Relaxed structures from a DFT study of the Si-terminated fluorite CoSi2(111) / 4 atomic planes of bcc W(110) / Si-terminated fluorite CoSi2(111) junction

They can include metastable forms and reference structures, such as a clean host or a free molecule. Learned potentials proposed many of the starting structures, and made any amorphous part.

The stack (Co64Si128W60), relaxed in r2SCAN under constraints:
252
Lattice="10.093 0 0 -1.5109 9.9788 0 0 0 46" pbc="T T F"
Si 5.741 0.808 6.5
Si 9.337 2.055 6.5
Si 2.84 3.302 6.5
Si 6.436 4.55 6.5
Si -0.061 5.797 6.5
Si 3.535 7.044 6.5
Si 7.131 8.292 6.5
Si 0.634 9.539 6.5
Co 3.578 1.227 7.237
Co 7.175 2.474 7.237
Co 0.677 3.722 7.237
Co 4.274 4.969 7.237
Co 7.87 6.216 7.237
Co 1.373 7.464 7.237
Co 4.969 8.711 7.237
Co 8.565 9.958 7.237
Si 7.913 0.399 7.974
Si 1.416 1.646 7.974
Si 5.012 2.894 7.974
Si 8.608 4.141 7.974
Si 2.111 5.388 7.974
Si 5.707 6.636 7.974
Si -0.79 7.883 7.974
Si 2.806 9.13 7.974
Si 3.58 1.229 9.538
Si 7.176 2.476 9.538
Si 0.679 3.723 9.538
Si 4.275 4.971 9.538
Si 7.871 6.218 9.538
Si 1.374 7.466 9.538
Si 4.97 8.713 9.538
Si 8.566 9.96 9.538
Co 7.915 0.401 10.275
Co 1.417 1.648 10.275
Co 5.014 2.896 10.275
Co 8.61 4.143 10.275
Co 2.113 5.39 10.275
Co 5.709 6.638 10.275
Co -0.788 7.885 10.275
Co 2.808 9.132 10.275
Si 5.752 0.82 11.012
Si 9.348 2.068 11.012
Si 2.851 3.315 11.012
Si 6.447 4.562 11.012
Si -0.05 5.81 11.012
Si 3.546 7.057 11.012
Si 7.142 8.304 11.012
Si 0.645 9.552 11.012
Si 7.91 0.406 12.578
Si 1.421 1.626 12.574
Si 4.996 2.883 12.565
Si 8.649 4.161 12.568
Si 2.109 5.394 12.578
Si 5.711 6.688 12.568
Si -0.782 7.903 12.58
Si 2.777 9.141 12.574
Co 6.464 4.59 13.25
Co 5.723 0.793 13.338
Co 9.377 2.07 13.323
Co 2.822 3.287 13.338
Co -0.04 5.846 13.337
Co 3.537 7.091 13.322
Co 7.169 8.326 13.337
Co 0.636 9.548 13.355
Si 7.182 2.497 13.916
Si 4.29 4.983 13.915
Si 0 0.009 14.124
Si 3.573 1.222 14.124
Si 0.675 3.763 14.088
Si 7.88 6.232 14.067
Si 1.396 7.489 14.125
Si 5.007 8.717 14.089
Si 6.447 4.563 15.476
Si 5.712 0.771 15.589
Si 9.312 2.106 15.571
Si 2.807 3.269 15.589
Si -0.047 5.843 15.583
Si 3.588 7.028 15.57
Si 7.173 8.313 15.583
Si 0.644 9.552 15.612
Co 7.114 2.466 16.146
Co 4.273 4.909 16.145
Co 0.584 3.883 16.488
Co 7.881 6.231 16.457
Co 5.141 8.642 16.488
Co 0.015 0.005 16.593
Co 3.503 1.139 16.596
Co 1.39 7.502 16.593
Si -0.8 7.874 16.834
Si 5.036 2.924 16.916
Si 7.897 0.517 16.958
Si 1.264 1.875 16.964
Si 8.401 4.1 17.001
Si 2.23 5.393 16.958
Si 5.696 6.425 17.002
Si 3.055 9.016 16.965
W -0.349 6.013 18.72
W 7.389 8.039 18.722
W 6.914 2.683 18.89
W 4.52 4.743 18.893
W 7.139 5.367 18.978
W 6.596 0.045 19.09
W 9.263 0.693 19.108
W 4.303 2.068 19.128
W 9.542 3.313 19.086
W 1.958 4.029 19.087
W 2.201 6.768 19.107
W 4.748 7.434 19.087
W -0.116 8.663 19.069
W 1.768 1.305 19.207
W 2.416 9.426 19.208
W 8.319 4.377 21.206
W 5.985 6.385 21.209
W 8.579 7.039 21.169
W 8.029 1.714 21.309
W 5.716 3.713 21.256
W 0.812 5.049 21.271
W 3.393 5.699 21.309
W 6.262 9.04 21.27
W 5.44 1.052 21.368
W 0.537 2.361 21.376
W 3.128 3.038 21.369
W 1.062 7.697 21.369
W 3.645 8.368 21.376
W -1.252 9.687 21.368
W 2.844 0.372 21.46
W 6.87 2.717 23.542
W 9.462 3.395 23.536
W 4.559 4.704 23.543
W 7.155 5.383 23.451
W -0.354 6.047 23.544
W 4.842 7.366 23.536
W 7.425 8.037 23.543
W 6.606 0.056 23.603
W 9.186 0.706 23.641
W 1.969 4.041 23.602
W 2.225 6.694 23.641
W 1.679 1.378 23.705
W 4.282 2.042 23.655
W -0.092 8.695 23.743
W 2.502 9.349 23.703
W 8.23 4.45 25.705
W 6.072 6.308 25.703
W 8.04 1.726 25.824
W 0.456 2.442 25.825
W 5.695 3.688 25.783
W 0.735 5.062 25.803
W 3.402 5.71 25.822
W 8.604 7.071 25.843
W 3.74 8.3 25.825
W 6.286 8.966 25.805
W 2.859 0.388 25.934
W 5.478 1.013 26.019
W 3.084 3.073 26.022
W 1.098 7.695 26.19
W -1.257 9.72 26.191
Si 1.597 1.656 27.91
Si 8.734 3.881 27.948
Si 5.432 6.719 27.947
Si 2.791 9.31 27.91
Si 7.769 0.363 27.954
Si 4.962 2.832 27.995
Si 2.101 5.239 27.954
Si -0.806 7.86 28.077
Co 6.495 4.617 28.315
Co -0.11 5.751 28.319
Co 7.097 8.233 28.319
Co 9.414 1.873 28.424
Co 3.346 7.093 28.423
Co 0.606 9.504 28.455
Co 5.725 0.847 28.767
Co 2.884 3.29 28.765
Si 7.191 2.487 29.323
Si 0.686 3.65 29.34
Si 4.286 4.985 29.322
Si 7.843 6.183 29.3
Si 1.315 7.422 29.328
Si 4.9 8.706 29.341
Si 8.535 9.893 29.328
Si 3.551 1.193 29.435
Si 9.323 1.994 30.823
Si 6.425 4.534 30.787
Si -0.095 5.748 30.787
Si 3.481 7.019 30.823
Si 7.092 8.247 30.787
Si 0.607 9.503 30.845
Si 5.708 0.773 30.997
Si 2.817 3.26 30.995
Co 7.176 2.47 31.573
Co 0.622 3.686 31.588
Co 4.275 4.964 31.573
Co 7.851 6.187 31.556
Co 1.318 7.409 31.575
Co 4.95 8.644 31.589
Co 8.527 9.889 31.575
Co 3.534 1.167 31.661
Si 7.889 0.363 32.333
Si 1.35 1.595 32.343
Si 5.002 2.873 32.346
Si 8.577 4.13 32.337
Si 2.088 5.35 32.333
Si 5.711 6.594 32.337
Si -0.824 7.832 32.331
Si 2.776 9.048 32.343
Si 3.552 1.195 33.899
Si 7.148 2.442 33.899
Si 0.651 3.69 33.899
Si 4.247 4.937 33.899
Si 7.843 6.184 33.899
Si 1.346 7.432 33.899
Si 4.942 8.679 33.899
Si 8.538 9.926 33.899
Co 7.886 0.367 34.636
Co 1.389 1.614 34.636
Co 4.986 2.862 34.636
Co 8.582 4.109 34.636
Co 2.085 5.356 34.636
Co 5.681 6.604 34.636
Co -0.816 7.851 34.636
Co 2.78 9.098 34.636
Si 5.724 0.786 35.373
Si 9.32 2.034 35.373
Si 2.823 3.281 35.373
Si 6.419 4.528 35.373
Si -0.078 5.776 35.373
Si 3.518 7.023 35.373
Si 7.114 8.27 35.373
Si 0.617 9.518 35.373
Si 7.888 0.369 36.937
Si 1.391 1.616 36.937
Si 4.987 2.863 36.937
Si 8.583 4.111 36.937
Si 2.086 5.358 36.937
Si 5.682 6.606 36.937
Si -0.815 7.853 36.937
Si 2.781 9.1 36.937
Co 5.726 0.788 37.674
Co 9.322 2.035 37.674
Co 2.825 3.283 37.674
Co 6.421 4.53 37.674
Co -0.076 5.778 37.674
Co 3.52 7.025 37.674
Co 7.116 8.272 37.674
Co 0.619 9.52 37.674
Si 3.563 1.208 38.411
Si 7.159 2.455 38.411
Si 0.662 3.702 38.411
Si 4.258 4.95 38.411
Si 7.854 6.197 38.411
Si 1.357 7.444 38.411
Si 4.953 8.692 38.411
Si 8.549 9.939 38.411

The stack (Co64Si128W60), relaxed in r2SCAN under constraints:
252
Lattice="10.093 0 0 -1.5109 9.9788 0 0 0 46" pbc="T T F"
Si 5.741 0.808 6.5
Si 9.337 2.055 6.5
Si 2.84 3.302 6.5
Si 6.436 4.55 6.5
Si -0.061 5.797 6.5
Si 3.535 7.044 6.5
Si 7.131 8.292 6.5
Si 0.634 9.539 6.5
Co 3.578 1.227 7.237
Co 7.175 2.474 7.237
Co 0.677 3.722 7.237
Co 4.274 4.969 7.237
Co 7.87 6.216 7.237
Co 1.373 7.464 7.237
Co 4.969 8.711 7.237
Co 8.565 9.958 7.237
Si 7.913 0.399 7.974
Si 1.416 1.646 7.974
Si 5.012 2.894 7.974
Si 8.608 4.141 7.974
Si 2.111 5.388 7.974
Si 5.707 6.636 7.974
Si -0.79 7.883 7.974
Si 2.806 9.13 7.974
Si 3.58 1.229 9.538
Si 7.176 2.476 9.538
Si 0.679 3.723 9.538
Si 4.275 4.971 9.538
Si 7.871 6.218 9.538
Si 1.374 7.466 9.538
Si 4.97 8.713 9.538
Si 8.566 9.96 9.538
Co 7.915 0.401 10.275
Co 1.417 1.648 10.275
Co 5.014 2.896 10.275
Co 8.61 4.143 10.275
Co 2.113 5.39 10.275
Co 5.709 6.638 10.275
Co -0.788 7.885 10.275
Co 2.808 9.132 10.275
Si 5.752 0.82 11.012
Si 9.348 2.068 11.012
Si 2.851 3.315 11.012
Si 6.447 4.562 11.012
Si -0.05 5.81 11.012
Si 3.546 7.057 11.012
Si 7.142 8.304 11.012
Si 0.645 9.552 11.012
Si 7.952 0.42 12.569
Si 1.413 1.651 12.579
Si 5.015 2.944 12.569
Si 8.616 4.16 12.58
Si 2.082 5.397 12.575
Si 5.706 6.643 12.577
Si -0.784 7.862 12.575
Si 2.789 9.124 12.565
Co 5.767 0.849 13.255
Co 9.358 2.104 13.339
Co 2.84 3.345 13.322
Co 6.475 4.582 13.336
Co 3.518 7.032 13.329
Co 7.172 8.306 13.323
Co 0.616 9.526 13.336
Co -0.059 5.804 13.355
Si 3.594 1.241 13.927
Si 4.975 8.733 13.913
Si 10.073 0.021 14.088
Si 7.185 2.491 14.07
Si 0.701 3.746 14.129
Si 4.309 4.975 14.078
Si 7.887 6.243 14.124
Si 1.368 7.461 14.118
Si 5.753 0.824 15.483
Si 9.351 2.104 15.587
Si 2.893 3.287 15.573
Si 6.475 4.569 15.585
Si -0.051 5.81 15.612
Si 3.51 7.018 15.576
Si 7.109 8.342 15.571
Si 0.606 9.513 15.584
Co 4.917 8.704 16.144
Co 3.581 1.17 16.163
Co 9.986 0.143 16.487
Co 7.19 2.486 16.465
Co 4.429 4.902 16.459
Co 0.695 3.764 16.605
Co 7.906 6.241 16.596
Co 1.298 7.387 16.578
Si 8.593 4.132 16.844
Si 2.348 5.297 16.932
Si 5.684 6.743 16.95
Si 2.839 9.161 16.919
Si 7.71 0.355 17.002
Si 1.528 1.658 16.956
Si 5.01 2.693 17.011
Si -0.936 8.115 16.954
W 9.079 2.239 18.695
W 6.732 4.264 18.799
W 3.849 0.979 18.913
W 4.721 8.896 18.886
W 6.461 1.605 18.993
W 1.285 0.267 19.075
W 1.538 2.995 19.125
W 4.085 3.661 19.116
W 9.323 4.887 19.074
W 4.41 6.247 19.091
W 7.065 6.903 19.09
W 2.12 8.273 19.125
W 7.348 9.529 19.075
W 1.76 5.644 19.199
W -0.416 7.512 19.184
W 7.638 0.612 21.207
W 7.901 3.264 21.179
W 0.14 1.285 21.265
W 5.304 2.609 21.257
W 5.575 5.256 21.302
W 8.155 5.906 21.33
W 5.834 7.918 21.302
W 8.446 8.572 21.332
W 0.959 9.261 21.343
W 3.533 9.928 21.262
W 2.727 1.937 21.351
W 0.397 3.92 21.372
W 2.976 4.587 21.413
W 0.669 6.577 21.429
W 3.257 7.254 21.371
W 6.479 1.609 23.503
W 9.058 2.276 23.544
W 4.687 8.921 23.545
W 7.275 9.598 23.486
W 1.3 0.29 23.586
W 3.879 0.94 23.614
W 6.728 4.259 23.565
W 6.985 6.914 23.572
W -0.502 7.602 23.584
W 2.11 8.257 23.613
W 1.554 2.932 23.737
W 4.151 3.587 23.658
W 9.315 4.911 23.651
W 1.817 5.584 23.709
W 4.411 6.247 23.653
W 7.695 0.552 25.716
W 8.36 8.663 25.732
W 0.131 1.309 25.842
W 5.37 2.534 25.8
W 7.917 3.201 25.791
W 8.17 5.929 25.841
W 0.595 6.646 25.841
W 5.823 7.902 25.791
W 0.879 9.272 25.825
W 3.534 9.927 25.825
W 2.994 4.591 25.923
W 5.606 5.217 26.003
W 3.222 7.279 26.029
W 2.723 1.932 26.117
W 0.375 3.957 26.22
Si 4.445 3.503 27.904
Si 1.746 5.842 27.913
Si 7.107 0.899 27.984
Si 7.928 4.538 27.96
Si 5.106 7.015 27.996
Si -1.212 8.061 27.962
Si 2.261 9.432 27.966
Si 0.862 2.064 28.072
Co 8.761 2.433 28.311
Co 6.646 8.788 28.337
Co 0.038 9.934 28.32
Co -0.531 6.053 28.429
Co 5.026 1.294 28.457
Co 2.265 3.71 28.45
Co 5.875 5.026 28.752
Co 3.027 7.472 28.772
Si 9.506 0.387 29.303
Si 2.981 1.627 29.331
Si 6.563 2.91 29.343
Si 0.104 4.093 29.329
Si 7.338 6.662 29.331
Si 0.835 7.834 29.345
Si 4.434 9.158 29.339
Si 3.702 5.372 29.432
Si 5.146 1.222 30.837
Si 8.755 2.45 30.787
Si 2.271 3.706 30.845
Si -0.617 6.176 30.828
Si 6.577 8.714 30.797
Si 0.057 9.932 30.792
Si 5.862 4.956 30.989
Si 2.97 7.442 31.002
Co 9.515 0.393 31.56
Co 2.98 1.614 31.579
Co 6.616 2.852 31.593
Co 0.098 4.092 31.577
Co 7.329 6.65 31.58
Co 0.773 7.869 31.592
Co 4.426 9.143 31.586
Co 3.689 5.348 31.661
Si 7.373 0.8 32.34
Si 0.839 2.036 32.335
Si 4.441 3.252 32.346
Si 8.043 4.546 32.337
Si 1.504 5.777 32.346
Si 8.728 8.313 32.341
Si 2.239 9.533 32.339
Si 5.155 7.052 32.35
Si 9.506 0.388 33.903
Si 3.009 1.635 33.903
Si 6.605 2.882 33.903
Si 0.108 4.13 33.903
Si 3.704 5.377 33.903
Si 7.3 6.624 33.903
Si 0.803 7.872 33.903
Si 4.399 9.119 33.903
Co 7.344 0.807 34.64
Co 0.847 2.054 34.64
Co 4.443 3.302 34.64
Co 8.039 4.549 34.64
Co 1.542 5.796 34.64
Co 5.138 7.044 34.64
Co 8.734 8.291 34.64
Co 2.237 9.539 34.64
Si 5.181 1.226 35.378
Si 8.777 2.474 35.378
Si 2.28 3.721 35.378
Si 5.876 4.968 35.378
Si -0.621 6.216 35.378
Si 2.975 7.463 35.378
Si 6.571 8.711 35.378
Si 0.074 9.958 35.378
Si 7.345 0.809 36.941
Si 0.848 2.056 36.941
Si 4.444 3.304 36.941
Si 8.04 4.551 36.941
Si 1.543 5.798 36.941
Si 5.139 7.046 36.941
Si 8.735 8.293 36.941
Si 2.238 9.54 36.941
Co 5.183 1.228 37.678
Co 8.779 2.476 37.678
Co 2.282 3.723 37.678
Co 5.878 4.97 37.678
Co -0.619 6.218 37.678
Co 2.977 7.465 37.678
Co 6.573 8.712 37.678
Co 0.076 9.96 37.678
Si 9.517 0.4 38.415
Si 3.02 1.648 38.415
Si 6.616 2.895 38.415
Si 0.119 4.142 38.415
Si 3.715 5.39 38.415
Si 7.311 6.637 38.415
Si 0.814 7.884 38.415
Si 4.41 9.132 38.415

The stack (Co64Si128W60), relaxed in r2SCAN under constraints:
252
Lattice="10.093 0 0 -1.5109 9.9788 0 0 0 46" pbc="T T F"
Si 5.741 0.808 6.5
Si 9.337 2.055 6.5
Si 2.84 3.302 6.5
Si 6.436 4.55 6.5
Si -0.061 5.797 6.5
Si 3.535 7.044 6.5
Si 7.131 8.292 6.5
Si 0.634 9.539 6.5
Co 3.578 1.227 7.237
Co 7.175 2.474 7.237
Co 0.677 3.722 7.237
Co 4.274 4.969 7.237
Co 7.87 6.216 7.237
Co 1.373 7.464 7.237
Co 4.969 8.711 7.237
Co 8.565 9.958 7.237
Si 7.913 0.399 7.974
Si 1.416 1.646 7.974
Si 5.012 2.894 7.974
Si 8.608 4.141 7.974
Si 2.111 5.388 7.974
Si 5.707 6.636 7.974
Si -0.79 7.883 7.974
Si 2.806 9.13 7.974
Si 3.58 1.229 9.538
Si 7.176 2.476 9.538
Si 0.679 3.723 9.538
Si 4.275 4.971 9.538
Si 7.871 6.218 9.538
Si 1.374 7.466 9.538
Si 4.97 8.713 9.538
Si 8.566 9.96 9.538
Co 7.915 0.401 10.275
Co 1.417 1.648 10.275
Co 5.014 2.896 10.275
Co 8.61 4.143 10.275
Co 2.113 5.39 10.275
Co 5.709 6.638 10.275
Co -0.788 7.885 10.275
Co 2.808 9.132 10.275
Si 5.752 0.82 11.012
Si 9.348 2.068 11.012
Si 2.851 3.315 11.012
Si 6.447 4.562 11.012
Si -0.05 5.81 11.012
Si 3.546 7.057 11.012
Si 7.142 8.304 11.012
Si 0.645 9.552 11.012
Si 7.921 0.42 12.58
Si 1.387 1.657 12.575
Si 5.011 2.901 12.577
Si 8.614 4.122 12.574
Si 2.096 5.381 12.565
Si 5.746 6.657 12.569
Si -0.793 7.89 12.578
Si 2.809 9.182 12.569
Co 5.78 0.841 13.337
Co 2.824 3.29 13.333
Co 6.475 4.564 13.322
Co -0.078 5.784 13.335
Co 3.561 7.086 13.255
Co 7.151 8.343 13.337
Co 0.635 9.585 13.322
Co 9.338 2.064 13.355
Si 4.281 4.992 13.915
Si 1.388 7.479 13.923
Si 0.005 0.005 14.126
Si 3.617 1.234 14.084
Si 7.192 2.503 14.125
Si 0.674 3.719 14.118
Si 7.866 6.258 14.084
Si 4.979 8.729 14.071
Si 3.546 7.064 15.483
Si 5.783 0.83 15.586
Si 9.346 2.07 15.613
Si 2.818 3.273 15.581
Si 6.41 4.6 15.57
Si -0.088 5.767 15.583
Si 7.141 8.34 15.584
Si 0.691 9.524 15.571
Co 4.219 4.966 16.144
Co 1.37 7.407 16.159
Co 3.745 1.16 16.473
Co 7.776 6.376 16.478
Co 4.982 8.726 16.468
Co -0.001 0.023 16.599
Co 7.207 2.501 16.599
Co 0.608 3.64 16.582
Si 7.9 0.391 16.843
Si 1.659 1.548 16.936
Si 8.462 4.371 16.946
Si 2.145 5.422 16.919
Si -0.687 7.892 16.938
Si 4.99 3.012 16.96
Si 5.501 6.595 17.006
Si 2.8 8.923 17.016
W 6.86 8.49 18.721
W 6.023 0.53 18.775
W 4.027 5.16 18.9
W 1.647 7.22 18.908
W 4.252 7.849 19.003
W 8.615 1.162 19.071
W 3.72 2.509 19.104
W 6.36 3.171 19.111
W 1.421 4.534 19.119
W 6.64 5.794 19.082
W -0.932 6.506 19.059
W -0.666 9.241 19.096
W 1.884 9.903 19.121
W 1.063 1.913 19.198
W 8.967 3.776 19.176
W 5.42 6.854 21.232
W 8.006 7.525 21.241
W 5.673 9.511 21.194
W 9.778 0.188 21.331
W 4.876 1.525 21.329
W 5.132 4.185 21.337
W 0.253 5.524 21.315
W 2.84 6.198 21.271
W 0.519 8.184 21.312
W 3.102 8.863 21.278
W 2.29 0.866 21.409
W 7.442 2.17 21.352
W -0.034 2.851 21.418
W 2.566 3.528 21.362
W 7.73 4.836 21.352
W -0.933 6.527 23.5
W 6.836 8.512 23.51
W 6.024 0.515 23.641
W 8.607 1.194 23.606
W 6.286 3.179 23.647
W 8.873 3.854 23.603
W 1.396 4.542 23.566
W 3.994 5.193 23.581
W 6.56 5.85 23.556
W 1.684 7.207 23.566
W 4.25 7.852 23.59
W -0.652 9.19 23.587
W 1.12 1.852 23.677
W 3.706 2.524 23.686
W 1.942 9.845 23.725
W 0.159 5.602 25.742
W 8.063 7.464 25.72
W 9.792 0.137 25.822
W 2.485 3.584 25.836
W 7.705 4.844 25.799
W 2.766 6.206 25.808
W 5.406 6.869 25.814
W 0.511 8.216 25.848
W 5.731 9.453 25.797
W 4.874 1.529 25.915
W -0.035 2.872 25.859
W 7.479 2.158 26.01
W 5.099 4.218 26.019
W 3.104 8.847 26.144
W 2.267 0.888 26.196
Si 6.326 0.455 27.902
Si 3.625 2.783 27.912
Si 9.813 1.486 27.98
Si 6.981 3.956 28
Si 0.663 5.008 27.973
Si 4.136 6.366 27.958
Si 7.467 7.831 27.982
Si 1.226 8.988 28.075
Co 8.518 5.738 28.336
Co 1.919 6.878 28.319
Co -0.967 9.356 28.32
Co 4.144 0.652 28.45
Co 1.35 3.002 28.441
Co 5.381 8.218 28.444
Co 7.756 1.971 28.759
Co 4.907 4.412 28.774
Si 1.985 1.039 29.334
Si 9.213 3.611 29.335
Si 2.716 4.778 29.348
Si 6.308 6.105 29.337
Si -0.22 7.309 29.305
Si 3.343 8.548 29.332
Si 6.924 9.833 29.347
Si 5.58 2.314 29.435
Si 4.147 0.65 30.847
Si 1.26 3.121 30.834
Si 8.452 5.66 30.8
Si 1.935 6.876 30.793
Si 5.509 8.145 30.834
Si -0.972 9.373 30.792
Si 7.738 1.9 30.995
Si 4.846 4.386 31.003
Co 1.975 1.036 31.581
Co 9.204 3.594 31.583
Co 2.651 4.814 31.596
Co 6.302 6.089 31.585
Co -0.212 7.314 31.563
Co 3.346 8.537 31.58
Co 6.98 9.773 31.595
Co 5.565 2.292 31.663
Si 6.317 0.196 32.349
Si -0.174 1.489 32.339
Si 3.381 2.721 32.349
Si 0.512 5.257 32.343
Si 4.116 6.478 32.341
Si 7.739 7.721 32.343
Si 1.205 8.959 32.338
Si 7.031 3.997 32.353
Si 1.985 1.075 33.906
Si 5.581 2.322 33.906
Si 9.177 3.569 33.906
Si 2.68 4.817 33.906
Si 6.276 6.064 33.906
Si -0.221 7.312 33.906
Si 3.375 8.559 33.906
Si 6.971 9.806 33.906
Co 6.319 0.247 34.643
Co -0.178 1.494 34.643
Co 3.418 2.742 34.643
Co 7.014 3.989 34.643
Co 0.517 5.236 34.643
Co 4.113 6.484 34.643
Co 7.709 7.731 34.643
Co 1.212 8.978 34.643
Si 4.157 0.666 35.38
Si 7.753 1.914 35.38
Si 1.256 3.161 35.38
Si 4.852 4.408 35.38
Si 8.448 5.656 35.38
Si 1.951 6.903 35.38
Si 5.547 8.15 35.38
Si -0.95 9.398 35.38
Si 6.321 0.249 36.943
Si -0.176 1.496 36.943
Si 3.42 2.743 36.943
Si 7.016 3.991 36.943
Si 0.519 5.238 36.943
Si 4.115 6.485 36.943
Si 7.711 7.733 36.943
Si 1.214 8.98 36.943
Co 4.158 0.668 37.681
Co 7.754 1.915 37.681
Co 1.257 3.163 37.681
Co 4.853 4.41 37.681
Co 8.449 5.657 37.681
Co 1.952 6.905 37.681
Co 5.548 8.152 37.681
Co -0.949 9.4 37.681
Si 1.996 1.087 38.418
Si 5.592 2.335 38.418
Si 9.188 3.582 38.418
Si 2.691 4.83 38.418
Si 6.287 6.077 38.418
Si -0.21 7.324 38.418
Si 3.386 8.572 38.418
Si 6.982 9.819 38.418
